Relaxed crystal structures

Li4Sr3Ge2N6 (C2/m), relaxed in PBE:
{"group": "C2/m", "cell": {"a": 6.177, "b": 10.109, "c": 6.351, "beta": 91.31}, "sites": [["Li", "8j", 0.1371, 0.32, 0.8809], ["Sr", "2a", 0, 0, 0], ["Sr", "4h", 0, 0.1885, 0.5], ["Ge", "4i", 0.388, 0, 0.6797], ["N", "4i", 0.2994, 0, 0.3684], ["N", "8j", 0.205, 0.3441, 0.1979]]}

Li2CeN2 (P-3m1), relaxed in PBE:
{"group": "P-3m1", "cell": {"a": 3.591, "c": 5.454}, "sites": [["Ce", "1a", 0, 0, 0], ["N", "2d", "1/3", "2/3", 0.2264], ["Li", "2d", "1/3", "2/3", 0.6046]]}

SrCeN2 (R-3m), relaxed in PBE:
{"group": "R-3m", "cell": {"a": 3.655, "c": 17.997}, "sites": [["Sr", "3a", 0, 0, 0], ["Ce", "3b", 0, 0, 0.5], ["N", "6c", 0, 0, 0.2355]]}

BaCeN2 (P63/mmc), relaxed in PBE:
{"group": "P6_3/mmc", "cell": {"a": 3.687, "c": 12.658}, "sites": [["Ce", "2a", 0, 0, 0], ["Ba", "2d", "1/3", "2/3", 0.75], ["N", "4f", "1/3", "2/3", 0.0966]]}

BaCeN2 (R-3m), relaxed in PBE:
{"group": "R-3m", "cell": {"a": 3.709, "c": 19.055}, "sites": [["Ba", "3a", 0, 0, 0], ["Ce", "3b", 0, 0, 0.5], ["N", "6c", 0, 0, 0.2305]]}

MgWN2 (P63/mmc), relaxed in PBE:
{"group": "P6_3/mmc", "cell": {"a": 2.927, "c": 10.637}, "sites": [["Mg", "2a", 0, 0, 0], ["W", "2d", "1/3", "2/3", 0.75], ["N", "4f", "1/3", "2/3", 0.1276]]}

MgWN2 (P63/mmc), relaxed in PBE:
{"group": "P6_3/mmc", "cell": {"a": 2.914, "c": 10.963}, "sites": [["Mg", "2a", 0, 0, 0], ["W", "2b", 0, 0, 0.25], ["N", "4f", "1/3", "2/3", 0.1297]]}

CaWN2 (P63/mmc), relaxed in PBE:
{"group": "P6_3/mmc", "cell": {"a": 3.032, "c": 11.443}, "sites": [["Ca", "2a", 0, 0, 0], ["W", "2d", "1/3", "2/3", 0.75], ["N", "4f", "1/3", "2/3", 0.14]]}

MgMoN2 (P63/mmc), relaxed in PBE:
{"group": "P6_3/mmc", "cell": {"a": 2.924, "c": 10.592}, "sites": [["Mg", "2a", 0, 0, 0], ["Mo", "2d", "1/3", "2/3", 0.75], ["N", "4f", "1/3", "2/3", 0.128]]}

LiAlW2N4 (P-3m1), relaxed in PBE:
{"group": "P-3m1", "cell": {"a": 2.883, "c": 10.491}, "sites": [["Al", "1a", 0, 0, 0], ["Li", "1b", 0, 0, 0.5], ["W", "2d", "1/3", "2/3", 0.7537], ["N", "2d", "1/3", "2/3", 0.1092], ["N", "2d", "1/3", "2/3", 0.3642]]}
